Relaxed surfaces of RbNb5O13 (Pbcm)

Miller indices refer to the conventional cell with roughly a = 5.7 Å, b = 10.8 Å, c = 17.0 Å. A slab's termination, or an adsorbate's site, needn't be the most stable one. Unless it was free, the lattice is the bulk crystal's, which may come from another functional.

A (012) slab (40 Nb, 104 O and 8 Rb atoms), relaxed in r2SCAN:
152
Lattice="5.7031 0 0 0 27.4737 0 0 0 29.7164" pbc="T T F"
O 1.526 4.931 7.805
O 0.826 20.072 8.026
O 1.976 22.819 8.153
O 3.825 25.505 8.157
O 5.104 12.203 8.351
O 3.319 9.67 8.833
O 3.484 6.939 8.942
O 0.46 9.555 8.912
O 4.75 22.791 9.077
Nb 3.281 23.788 9.098
Rb 4.754 3.359 9.152
Nb 1.87 5.975 9.153
O 2.194 16.603 9.175
Nb 1.432 21.19 9.171
O 5.348 0.588 9.311
Rb 4.938 17.622 9.311
Nb 4.642 8.487 9.436
Nb 4.112 26.704 9.549
O 0.366 6.971 9.56
O 3.254 13.948 9.639
O 2.481 0.198 9.723
O 0.385 14.453 9.775
O 3.098 20.411 9.752
Nb 1.812 10.443 9.911
Nb 4.885 12.966 9.867
Nb 2.041 15.287 10.305
O 2.09 4.714 10.607
O 0.186 20.888 10.638
O 3.459 25.197 10.644
O 0.152 25.932 10.573
O 2.612 22.776 10.659
O 3.62 11.385 10.831
O 0.8 11.829 10.769
Nb 0.993 0.314 10.939
Nb 4.124 21.516 10.996
O 0.779 2.183 11.246
O 4.568 8.77 11.222
O 1.98 9.359 11.298
O 3.451 15.908 11.648
O 3.403 2.34 11.663
O 0.788 16.437 11.663
O 4.986 23.227 11.864
Nb 1.906 3.568 12.125
O 4.809 27.458 12.107
Nb 4.89 25.015 12.18
O 5.01 13.572 12.253
O 2.112 13.821 12.253
Nb 3.72 10.318 12.417
O 2.001 27.397 12.441
O 3.641 20.804 12.583
Rb 0.907 7.399 12.761
Nb 0.95 12.574 12.949
O 0.474 4.496 12.957
Nb 3.807 1.213 13.147
O 3.347 4.599 13.093
Nb 3.865 14.828 13.104
O 2.353 18.34 13.067
O 5.219 10.985 13.183
O 5.248 18.585 13.167
O 2.317 11.181 13.308
Nb 0.823 17.176 13.289
O 3.462 25.098 13.396
O 0.636 25.195 13.372
Rb 1.332 22.276 13.649
O 2.035 2.311 13.811
O 3.575 8.704 13.804
Nb 3.663 19.294 14.025
O 4.968 2.363 14.086
O 4.991 16.012 14.107
O 2.045 15.805 14.181
Nb 4.73 4.56 14.309
Nb 2.08 26.111 14.344
O 3.415 0.007 14.615
O 0.784 13.203 14.648
O 3.407 13.697 14.643
O 4.934 6.357 14.721
O 0.769 0.053 14.996
O 2.289 6.402 15.102
O 2.297 20.186 15.074
O 4.919 20.68 15.069
Nb 0.973 1.85 15.407
Nb 3.623 7.772 15.372
O 3.658 18.078 15.535
O 0.735 4.047 15.63
O 0.712 17.871 15.609
Nb 2.04 14.589 15.691
O 3.668 4.098 15.905
O 2.128 25.18 15.912
Rb 4.372 11.607 16.068
O 5.068 8.689 16.344
O 2.241 8.785 16.321
Nb 4.88 16.707 16.427
O 3.387 22.702 16.408
O 0.456 15.298 16.549
O 0.484 22.898 16.534
O 2.356 1.811 16.624
Nb 1.896 5.197 16.569
O 3.35 15.544 16.65
Nb 1.838 19.055 16.613
O 5.229 1.913 16.759
Nb 4.753 21.309 16.768
Rb 4.796 26.484 16.955
O 2.062 13.079 17.134
O 3.703 6.486 17.275
Nb 1.984 23.565 17.299
Nb 0.813 8.868 17.536
O 3.591 20.062 17.464
O 0.693 20.311 17.463
Nb 3.797 2.841 17.591
O 0.895 6.425 17.609
O 0.718 10.656 17.853
O 2.3 4.07 18.053
O 4.915 17.447 18.054
O 2.252 17.975 18.068
O 3.723 24.524 18.419
O 4.924 4.226 18.471
O 1.135 25.113 18.494
Nb 1.579 12.367 18.721
Nb 4.71 6.096 18.777
O 4.903 22.054 18.948
O 2.083 22.498 18.885
O 3.614 1.696 19.11
O 5.551 7.951 19.143
O 2.245 8.686 19.072
O 3.092 11.108 19.057
O 5.517 12.995 19.079
Nb 3.662 18.596 19.411
Nb 0.818 20.918 19.849
Nb 3.891 23.44 19.806
O 5.318 19.43 19.941
O 3.222 6.211 19.994
O 2.605 13.472 19.964
O 2.449 19.935 20.078
Nb 1.591 7.18 20.168
O 5.338 26.912 20.157
Nb 1.061 25.396 20.281
O 0.355 5.821 20.406
Rb 0.765 16.262 20.406
Nb 4.271 12.693 20.546
O 3.509 17.28 20.541
Nb 3.833 0.435 20.563
Rb 0.949 3.05 20.565
Nb 2.422 10.096 20.618
O 0.953 11.092 20.639
O 5.243 24.328 20.805
O 2.219 26.944 20.774
O 2.385 24.213 20.883
O 0.6 21.68 21.366
O 1.878 8.378 21.56
O 3.727 11.064 21.564
O 4.877 13.812 21.691
O 4.177 1.478 21.911

A (001) slab (20 Nb, 52 O and 4 Rb atoms), relaxed in r2SCAN:
76
Lattice="5.7031 0 0 0 10.7871 0 0 0 32.9104" pbc="T T F"
O 1.955 7.223 8.007
Rb 4.643 8.494 7.955
Nb 1.851 6.844 9.713
O 5.125 0.17 9.808
O 0.335 5.641 9.828
O 2.289 0.074 9.88
O 3.262 5.451 9.896
O 4.791 3.002 10.048
O 0.661 8.468 10.146
Nb 3.737 1.34 10.311
O 3.322 8.126 10.328
O 2.225 2.647 10.375
Nb 4.684 4.717 10.803
Nb 0.915 10.102 10.948
O 1.994 6.76 12.044
O 3.566 1.268 12.118
O 4.89 6.578 12.127
Nb 3.771 8.109 12.139
O 0.61 1.173 12.151
Nb 1.72 2.777 12.189
O 0.613 4.289 12.207
O 4.909 9.66 12.281
O 3.562 4.057 12.391
O 2.002 9.507 12.418
Nb 0.89 6.161 13.439
Nb 4.852 0.627 13.655
O 2.205 2.689 14.023
O 3.352 8.064 14.062
O 4.872 2.336 14.337
Nb 3.658 4.015 14.42
O 0.703 7.775 14.351
O 5.092 5.205 14.451
O 2.223 5.344 14.501
Nb 2.014 9.293 14.632
O 0.522 10.587 14.622
O 3.37 10.722 14.558
O 3.575 3.714 16.415
Rb 1.176 1.904 16.457
Rb 4.527 7.298 16.454
O 2.128 9.108 16.496
Nb 3.689 3.899 18.279
O 5.181 5.193 18.289
O 2.333 5.329 18.352
O 3.48 10.738 18.41
Nb 2.045 9.409 18.491
O 0.611 10.598 18.46
O 5 2.381 18.559
O 0.831 7.73 18.574
O 2.352 2.671 18.849
O 3.499 8.082 18.888
Nb 0.852 6.021 19.256
Nb 4.813 0.768 19.471
O 3.702 4.113 20.492
O 2.141 9.451 20.52
O 0.794 4.266 20.629
Nb 3.983 8.17 20.721
O 5.09 9.683 20.704
O 0.814 1.184 20.783
Nb 1.932 2.715 20.772
O 5.093 6.567 20.76
O 2.137 6.662 20.792
O 3.709 1.366 20.867
Nb 4.789 4.708 21.963
Nb 1.019 10.11 22.108
O 3.479 8.04 22.536
O 2.381 2.732 22.583
Nb 1.966 6.733 22.599
O 5.043 3.075 22.765
O 0.912 8.396 22.863
O 2.441 0.058 23.015
O 3.414 5.467 23.031
O 5.368 0.247 23.082
O 0.578 5.564 23.102
Nb 3.852 1.45 23.197
O 3.748 1.829 24.903
Rb 1.06 3.1 24.955

A (110) slab (60 Nb, 156 O and 12 Rb atoms), relaxed in r2SCAN with the first 96 atoms held:
228
Lattice="12.202 0 0 0 17.0104 0 0 0 30.7989" pbc="T T F"
O 2.148 2.271 12.338
Rb 10.635 4.253 12.277
O 2.148 6.234 12.338
O 8.493 10.804 12.449
O 8.493 14.712 12.449
Nb 5.354 0 12.499
Nb 5.354 8.505 12.499
Rb 4.307 4.253 12.705
O 3.473 8.558 12.765
O 3.473 16.957 12.765
O 0.732 0.053 12.992
O 0.732 8.452 12.992
Rb 12.1 12.758 13.052
Nb 11.053 0 13.258
O 7.914 2.299 13.308
O 7.914 6.207 13.308
Nb 11.053 8.505 13.258
O 2.057 10.776 13.419
O 2.057 14.739 13.419
Rb 5.772 12.758 13.48
O 10.817 1.847 13.671
O 10.817 6.658 13.671
O 10.846 10.352 13.686
O 10.846 15.163 13.686
Nb 2.266 1.275 14.063
Nb 2.266 7.231 14.063
O 6.193 0.053 14.203
O 6.193 8.452 14.203
O 8.989 8.722 14.221
O 8.989 16.794 14.221
O 9.274 12.758 14.347
Nb 9.041 10.838 14.354
Nb 9.041 14.678 14.354
O 3.82 2.131 14.638
O 3.82 6.374 14.638
Nb 7.942 1.275 14.868
O 0.961 2.299 14.918
O 0.961 6.207 14.918
Nb 7.942 7.231 14.868
O 4.45 10.636 14.971
O 4.45 14.879 14.971
O 7.292 10.776 15.058
O 7.292 14.739 15.058
O 11.156 4.253 15.342
O 2.321 8.722 15.293
Nb 2.461 10.838 15.26
Nb 2.461 14.678 15.26
O 2.321 16.794 15.293
O 11.42 0.216 15.506
Nb 11.281 2.333 15.538
Nb 11.281 6.173 15.538
O 11.42 8.289 15.506
O 2.586 12.758 15.457
O 6.449 2.271 15.741
O 6.449 6.234 15.741
O 9.292 2.131 15.828
O 9.292 6.374 15.828
Nb 5.799 9.78 15.931
O 0.578 10.804 15.881
O 0.578 14.712 15.881
Nb 5.799 15.736 15.931
O 9.922 10.636 16.161
O 9.922 14.879 16.161
Nb 4.701 2.333 16.445
Nb 4.701 6.173 16.445
O 4.468 4.253 16.452
O 4.752 0.216 16.578
O 4.752 8.289 16.578
O 7.549 8.558 16.596
O 7.549 16.957 16.596
Nb 11.475 9.78 16.736
Nb 11.475 15.736 16.736
O 2.896 1.847 17.113
O 2.896 6.658 17.113
O 2.925 10.352 17.128
O 2.925 15.163 17.128
Rb 7.969 4.253 17.319
O 11.684 2.271 17.38
O 11.684 6.234 17.38
Nb 2.688 0 17.541
Nb 2.688 8.505 17.541
O 5.828 10.804 17.491
O 5.828 14.712 17.491
Rb 1.642 4.253 17.747
O 0.808 8.558 17.807
O 0.808 16.957 17.807
O 10.268 0.053 18.034
O 10.268 8.452 18.034
Rb 9.434 12.758 18.093
Nb 8.388 0 18.3
O 5.248 2.299 18.35
O 5.248 6.207 18.35
Nb 8.388 8.505 18.3
O 11.594 10.776 18.461
Rb 3.107 12.758 18.522
O 11.594 14.739 18.461
Rb 2.734 12.758 7.588
O 10.46 2.033 8.083
O 10.46 6.472 8.083
O 3.679 0.493 8.221
O 3.679 8.012 8.221
O 1.354 10.263 8.16
O 1.354 15.253 8.16
O 4.745 10.999 8.444
Rb 8.321 12.758 8.417
O 4.745 14.517 8.444
Nb 1.889 0.032 8.586
O 1.241 1.758 8.573
O 1.241 6.748 8.573
Nb 1.889 8.473 8.586
O 12.123 12.758 8.893
O 11.77 8.895 9.09
O 11.77 16.621 9.09
O 8.995 8.611 9.332
O 8.995 16.905 9.332
O 6.498 2.181 9.447
O 6.498 6.324 9.447
Nb 11.886 10.827 9.409
Nb 11.886 14.689 9.409
Nb 10.461 1.118 9.516
Nb 10.461 7.387 9.516
Nb 4.81 1.45 9.63
Nb 4.81 7.055 9.63
O 10.12 10.954 9.835
O 10.12 14.562 9.835
O 3.457 2.643 9.947
O 3.457 5.863 9.947
O 7.172 10.693 9.931
O 7.172 14.823 9.931
Nb 5.231 10.896 10.113
Nb 5.231 14.62 10.113
O 5 8.795 10.348
O 5 16.721 10.348
O 2.019 0.217 10.47
O 1.196 4.253 10.479
O 2.019 8.288 10.47
O 9.099 2.298 10.638
Nb 1.476 2.392 10.555
Nb 1.476 6.113 10.555
O 9.099 6.207 10.638
O 5.275 12.758 10.619
O 11.9 1.941 10.76
O 11.9 6.564 10.76
Nb 8.503 9.699 10.858
O 3.26 10.765 10.867
O 3.26 14.751 10.867
Nb 8.503 15.817 10.858
O 0.507 10.716 11.082
O 0.507 14.799 11.082
Nb 7.427 2.351 11.312
Nb 7.427 6.154 11.312
O 7.122 4.253 11.448
O 7.403 0.235 11.547
O 7.403 8.27 11.547
O 10.224 8.7 11.616
O 10.224 16.816 11.616
O 5.397 1.833 11.676
O 5.397 6.673 11.676
Nb 2.082 9.805 11.815
Nb 2.082 15.711 11.815
O 5.562 10.283 12.212
O 5.562 15.233 12.212
O 8.18 1.778 18.587
O 8.18 6.728 18.587
Nb 11.66 1.299 18.984
Nb 11.66 7.206 18.984
O 8.345 10.338 19.123
O 8.345 15.178 19.123
O 3.518 0.194 19.183
O 3.518 8.311 19.183
O 6.338 8.74 19.252
O 6.338 16.775 19.252
O 6.619 12.758 19.35
Nb 6.314 10.856 19.487
Nb 6.314 14.66 19.487
O 1.032 2.211 19.717
O 1.032 6.294 19.717
Nb 5.238 1.193 19.941
O 10.482 2.259 19.932
O 10.482 6.246 19.932
Nb 5.238 7.312 19.941
O 1.841 10.446 20.039
O 1.841 15.069 20.039
O 8.466 4.253 20.18
O 4.643 10.804 20.161
Nb 0.063 10.897 20.244
Nb 0.063 14.619 20.244
O 4.643 14.712 20.161
O 11.722 8.723 20.329
O 0.344 12.758 20.32
O 11.722 16.793 20.329
O 8.741 0.289 20.451
O 8.741 8.216 20.451
Nb 8.51 2.39 20.686
Nb 8.51 6.115 20.686
O 6.569 2.187 20.868
O 6.569 6.318 20.868
O 10.285 11.148 20.852
O 10.285 14.368 20.852
O 3.621 2.449 20.964
O 3.621 6.056 20.964
Nb 8.931 9.955 21.169
Nb 8.931 15.56 21.169
Nb 3.281 9.623 21.282
Nb 3.281 15.892 21.282
Nb 1.856 2.322 21.39
Nb 1.856 6.183 21.39
O 7.243 10.686 21.352
O 7.243 14.829 21.352
O 4.746 0.106 21.467
O 4.746 8.399 21.467
O 1.972 0.389 21.709
O 1.972 8.116 21.709
O 1.619 4.253 21.906
Nb 11.853 8.537 22.213
O 0.299 10.263 22.226
O 0.299 15.253 22.226
Nb 11.853 16.978 22.213
O 8.996 2.494 22.355
Rb 5.421 4.253 22.381
O 8.996 6.012 22.355
O 0.186 1.757 22.639
O 0.186 6.748 22.639
O 10.062 8.999 22.578
O 10.062 16.517 22.578
O 3.281 10.538 22.716
O 3.281 14.978 22.716
Rb 11.007 4.253 23.211

A (010) slab (20 Nb, 52 O and 4 Rb atoms), relaxed in r2SCAN:
76
Lattice="5.7031 0 0 0 17.0104 0 0 0 26.7985" pbc="T T F"
O 4.612 10.553 7.71
O 4.612 14.963 7.71
O 5.267 2.595 8.358
O 5.267 5.911 8.358
Rb 0.976 12.758 8.728
O 3.439 0.535 9.086
O 3.439 7.971 9.086
Nb 4.543 9.631 9.163
Nb 4.543 15.884 9.163
O 0.508 8.647 9.4
O 0.508 16.869 9.4
Nb 3.991 2.443 9.483
O 3.274 4.253 9.477
Nb 3.991 6.062 9.483
O 2.796 10.19 10.226
O 2.796 15.325 10.226
O 5.195 10.903 10.512
O 5.195 14.613 10.512
Nb 1.87 0.131 10.666
O 2.115 1.899 10.667
O 2.115 6.606 10.667
Nb 1.87 8.374 10.666
O 4.876 2.27 11.18
O 4.876 6.235 11.18
Rb 1.213 4.253 11.549
O 3.501 12.758 11.797
Nb 3.861 10.89 11.887
Nb 3.861 14.625 11.887
O 3.717 8.673 11.963
O 3.717 16.842 11.963
O 0.764 8.562 12.271
O 0.764 16.953 12.271
Nb 4.738 1.25 12.8
Nb 4.738 7.255 12.8
O 2.241 10.705 13.096
O 2.241 14.811 13.096
O 5.1 10.784 13.252
O 5.1 14.732 13.252
O 0.603 2.279 13.546
O 0.603 6.226 13.546
O 3.462 2.199 13.702
O 3.462 6.306 13.702
Nb 0.965 9.755 13.999
Nb 0.965 15.761 13.999
O 4.939 0.057 14.528
O 4.939 8.448 14.528
O 1.986 0.168 14.835
O 1.986 8.337 14.835
Nb 1.842 2.385 14.912
Nb 1.842 6.12 14.912
O 2.202 4.253 15.001
Rb 4.49 12.758 15.25
O 0.828 10.776 15.619
O 0.828 14.74 15.619
Nb 3.834 8.636 16.132
O 3.588 10.405 16.131
O 3.588 15.111 16.131
Nb 3.834 16.879 16.132
O 0.508 2.397 16.286
O 0.508 6.108 16.286
O 2.907 1.685 16.572
O 2.907 6.82 16.572
Nb 1.712 10.948 17.316
O 2.43 12.758 17.322
Nb 1.712 14.567 17.316
O 5.196 0.142 17.398
O 5.196 8.364 17.398
Nb 1.16 1.126 17.636
Nb 1.16 7.379 17.636
O 2.264 9.04 17.712
O 2.264 16.476 17.712
Rb 4.728 4.253 18.07
O 0.436 11.1 18.44
O 0.436 14.416 18.44
O 1.091 2.048 19.088
O 1.091 6.457 19.088

A (113) slab (60 Nb, 156 O and 12 Rb atoms), relaxed in r2SCAN with the first 96 atoms held:
228
Lattice="12.202 0 0 -4.2051 22.7626 0 0 0 29.4136" pbc="T T F"
O 10.846 5.769 12.199
Nb 9.041 4.963 12.376
Nb 5.354 7.939 12.539
Nb 1.745 11.012 12.593
O 3.473 7.722 12.703
O -0.245 10.669 12.675
O 9.115 10.832 12.704
O 4.813 16.055 12.794
O 4.549 18.835 12.759
O 3.975 21.587 12.77
O 7.292 4.541 12.942
O 0.732 7.651 12.943
O 8.227 16.549 12.876
O 7.653 19.3 12.887
O 7.389 22.081 12.852
O 4.45 4.704 12.971
Nb 2.461 4.361 13.053
Nb -1.149 7.434 13.107
Nb 7.366 10.41 13.27
O 5.561 9.603 13.447
O 0.578 3.974 13.539
O -1.623 15.39 13.5
O -2.118 18.123 13.56
Nb 2.17 21.506 13.592
O 8.989 6.633 13.682
O 1.619 12.578 13.722
O 6.193 6.846 13.848
O 0.678 18.312 13.752
Rb 9.434 1.043 13.894
O 9.922 3.913 13.86
O 2.148 9.743 13.928
O -2.421 20.945 13.919
O 1.28 15.486 14.071
Nb -1.071 19.667 14.067
O 0.421 20.992 14.077
Rb 3.107 0.759 14.214
Nb 5.799 4.705 14.257
Nb 7.792 20.903 14.269
Nb 8.019 17.645 14.423
O 2.321 5.92 14.483
Nb 2.266 7.852 14.555
O -1.385 8.54 14.642
O 7.133 11.84 14.552
O 6.486 14.631 14.606
O 5.828 2.904 14.742
O 7.914 9.119 14.671
O 3.627 14.32 14.704
Nb 4.932 15.653 14.745
O 6.139 17.508 14.657
Nb 4.604 19.132 14.668
O 5.909 20.466 14.71
O 2.925 3.482 14.771
O 3.398 17.278 14.756
O 3.051 20.154 14.808
O 6.608 0.183 14.862
Nb -0.727 4.171 14.858
O -0.782 6.102 14.93
Nb 1.517 17.14 14.991
Nb 1.745 13.882 15.145
Nb 7.942 7.317 15.156
Rb -1.567 11.264 15.199
O 9.115 13.793 15.337
Nb -1.594 15.118 15.346
O 8.256 19.299 15.342
O 11.594 2.28 15.486
Rb 4.307 10.979 15.519
O -0.245 13.84 15.495
O 7.549 5.177 15.566
O 3.82 8.11 15.554
O 4.752 5.39 15.731
O 8.858 16.473 15.661
O 7.917 22.207 15.692
Nb 7.366 13.28 15.822
O 0.961 8.049 15.875
O -0.547 16.662 15.854
O -1.043 19.396 15.913
O 8.18 2.419 15.967
Nb 6.375 1.613 16.143
Nb 2.688 4.589 16.307
O 9.292 7.319 16.443
Nb -0.921 7.662 16.361
O 0.808 4.372 16.471
O 6.449 7.481 16.471
O 1.884 15.485 16.527
O 1.309 18.236 16.538
O 2.148 12.704 16.561
O 5.561 13.199 16.644
O 4.723 18.731 16.62
O 4.626 1.191 16.71
O 1.784 1.353 16.738
O 10.268 4.301 16.711
O 4.987 15.95 16.655
Nb 11.997 1.01 16.821
Nb 8.388 4.084 16.874
Nb 4.701 7.06 17.038
O 2.896 6.253 17.215
O 2.109 11.787 7.835
O 5.103 6.8 7.931
O 9.605 2.514 8.478
O 3.741 9.408 8.565
O 0.64 9.572 8.783
O 9.837 8.112 9.004
Nb 2.34 10.71 9.122
O 1.991 2.906 9.171
Nb 4.932 7.995 9.162
O 7.015 8.374 9.245
O -1.849 22.677 9.297
Rb -0.271 4.489 9.743
Nb -0.796 8.834 9.7
O 0.912 18.814 9.657
O 7.065 1.687 9.821
Rb 4.707 4.463 9.752
O 4.125 11.783 9.836
O 3.218 7.148 9.86
O -1.558 10.608 9.934
Nb 8.917 2.009 9.97
O 0.414 21.649 9.955
O 3.164 21.829 10.003
O 4.347 1.583 10.18
O 0.284 7.32 10.223
O 3.962 18.938 10.245
Nb 2.351 1.623 10.286
Nb 5.724 0.317 10.436
Nb 8.355 7.958 10.402
O -3.58 20.858 10.516
O 9.901 0.493 10.627
Nb -1.426 21.325 10.614
O 0.39 0.977 10.704
O -2.6 15.405 10.747
O -3.141 18.154 10.749
O 1.58 11.691 10.772
O 6.212 17.662 10.775
O 6.07 20.602 10.774
O 8.45 6.178 10.85
O 5.561 6.977 10.94
O 4.937 9.337 10.966
Nb 7.327 22.28 10.998
Nb 1.982 7.477 11.144
Nb 7.512 19 11.062
Nb 3.967 20.61 11.081
O 9.279 3.459 11.17
Rb 0.888 14.577 11.185
O 2.03 9.359 11.272
Nb 4.882 11.129 11.328
Nb 0.858 18.56 11.341
O -0.388 17.093 11.44
O 2.494 17.187 11.499
Nb 4.32 17.449 11.543
O 10.376 8.45 11.561
Nb -1.605 11.377 11.648
O -1.451 13.097 11.625
Rb 7.184 14.428 11.565
O 2.008 5.582 11.707
O 6.648 11.618 11.819
O -0.696 19.859 11.778
O -1.533 22.57 11.829
O 7.532 8.785 11.924
O 2.5 2.789 11.957
Nb -2.183 16.575 11.957
O 2.153 20.107 12.006
O 5.811 0.182 12.257
O 3.664 11.569 12.638
O 10.077 0.453 16.775
O 7.93 11.841 17.156
O 7.383 14.679 17.407
O 6.21 3.238 17.49
O -0.96 9.234 17.457
Nb -0.483 18.21 17.456
O 7.094 0.405 17.595
O -1.132 12.215 17.585
O -1.97 14.926 17.635
O -0.469 6.44 17.706
Nb 3.145 0.645 17.766
Rb 2.353 20.358 17.848
O -1.215 21.688 17.788
O 3.365 3.573 17.853
Nb 5.216 17.337 17.87
O 7.042 17.598 17.914
O -2.278 17.692 17.974
Nb 8.859 0.893 18.086
O -0.491 2.663 18.142
Nb 8.678 16.225 18.073
O 4.462 8.564 18.244
Rb -3.554 20.209 18.229
Nb -0.442 4.545 18.27
Nb 5.57 14.175 18.333
O 8.804 2.686 18.448
Nb 2.209 12.505 18.416
Nb 2.025 15.785 18.351
O 8.18 5.045 18.473
O -0.04 0.331 18.642
O 5.291 5.845 18.564
O 3.467 14.184 18.64
O 3.324 17.124 18.639
O 1.149 11.046 18.709
O 0.475 16.632 18.665
O -0.066 19.381 18.667
O 3.84 11.529 18.787
Nb -1.24 13.461 18.8
O 0.914 13.927 18.897
Nb 5.387 4.065 19.011
Nb 8.018 11.705 18.978
Nb -0.811 10.4 19.127
O 1.255 4.702 19.19
O 9.394 10.44 19.233
O 5.575 15.847 19.168
Nb 4.824 10.014 19.444
O 6.373 12.957 19.411
O 3.097 1.415 19.479
O 9.122 13.136 19.459
O 9.617 0.24 19.578
O 10.523 4.875 19.554
O 6.676 10.336 19.593
Nb 2.336 3.189 19.714
Rb 1.811 7.534 19.671
Rb 9.034 7.56 19.662
O 8.624 15.971 19.757
O -0.816 12.109 20.117
O 6.726 3.649 20.169
O -0.451 9.117 20.242
Nb 11.402 1.312 20.292
Nb 8.81 4.027 20.251
O 3.904 3.911 20.41
O 0.9 2.45 20.631
O 10 2.615 20.848
O 4.136 9.509 20.935
O 8.638 5.222 21.483
O 11.632 0.235 21.579
